Relaxed structures: P63/mmc Os(10-10) on P-6m2 WC(10-10)

2 cells of Os(10-10) on 3 of WC(10-10), with [1-210] along [0001]; the film is strained by +3.8% and +1.0% in the plane and −1.4% along its normal. The learned potential PET-MAD placed the film on the substrate, for up to three pairs of terminations. DFT then relaxed up to 6 Å on each side of the interface, with the rest of the substrate held and the rest of the film rigid, and the same atoms of each slab alone.

The interface (C15Os20W15), relaxed in r2SCAN+rVV10:
50
Lattice="2.8329 0 0 0 8.7147 0 0 0 35.84" pbc="T T F"
W 2.83 0 6.731
W 2.83 2.904 6.731
W 2.83 5.809 6.731
C 1.413 1.452 7.457
C 1.413 4.357 7.457
C 1.413 7.262 7.457
W 2.831 1.452 9.162
W 2.831 4.357 9.162
W 2.831 7.262 9.162
C 1.411 0 10.018
C 1.411 2.905 10.018
C 1.411 5.81 10.018
W 0 0 11.692
W 0 2.905 11.692
W 0 5.81 11.692
C 1.416 1.452 12.531
C 1.416 4.357 12.531
C 1.416 7.262 12.531
W 0 1.452 14.197
W 0 4.358 14.228
W 0 7.262 14.197
C 1.416 -0.001 14.987
C 1.416 2.886 15.064
C 1.416 5.828 15.065
W 0 -0.001 16.658
W 0 2.875 16.758
W 0 5.837 16.759
C 1.417 4.354 17.285
C 1.416 1.385 17.53
C 1.416 7.331 17.527
Os 1.417 0 19.111
Os 1.418 4.365 19.209
Os 0.001 2.187 19.881
Os 0.001 6.527 19.883
Os 0.001 0 21.419
Os 0.002 4.356 21.486
Os 1.418 2.178 22.163
Os 1.418 6.537 22.165
Os 1.418 0 23.76
Os 1.418 4.357 23.778
Os 0.001 2.178 24.517
Os 0.001 6.536 24.517
Os 0.001 0 26.111
Os 0.001 4.357 26.111
Os 1.418 2.178 26.88
Os 1.418 6.536 26.88
Os 1.421 0 28.431
Os 1.421 4.357 28.431
Os 0.003 2.18 29.053
Os 0.003 6.538 29.053

The strained slab of P63/mmc Os(10-10) alone (Os20), relaxed in r2SCAN+rVV10:
20
Lattice="2.8329 0 0 0 8.7147 0 0 0 23.04" pbc="T T F"
Os 1.423 4.304 6.618
Os 1.423 8.662 6.618
Os 0.007 2.125 7.248
Os 0.007 6.482 7.249
Os 0.007 4.303 8.808
Os 0.007 8.661 8.808
Os 1.423 2.125 9.563
Os 1.423 6.482 9.563
Os 1.423 4.304 11.155
Os 1.423 8.661 11.155
Os 0.006 2.125 11.893
Os 0.006 6.482 11.893
Os 0.006 4.304 13.487
Os 0.006 8.661 13.487
Os 1.423 2.125 14.256
Os 1.423 6.482 14.256
Os 1.425 4.304 15.807
Os 1.425 8.661 15.807
Os 0.008 2.127 16.429
Os 0.008 6.484 16.429
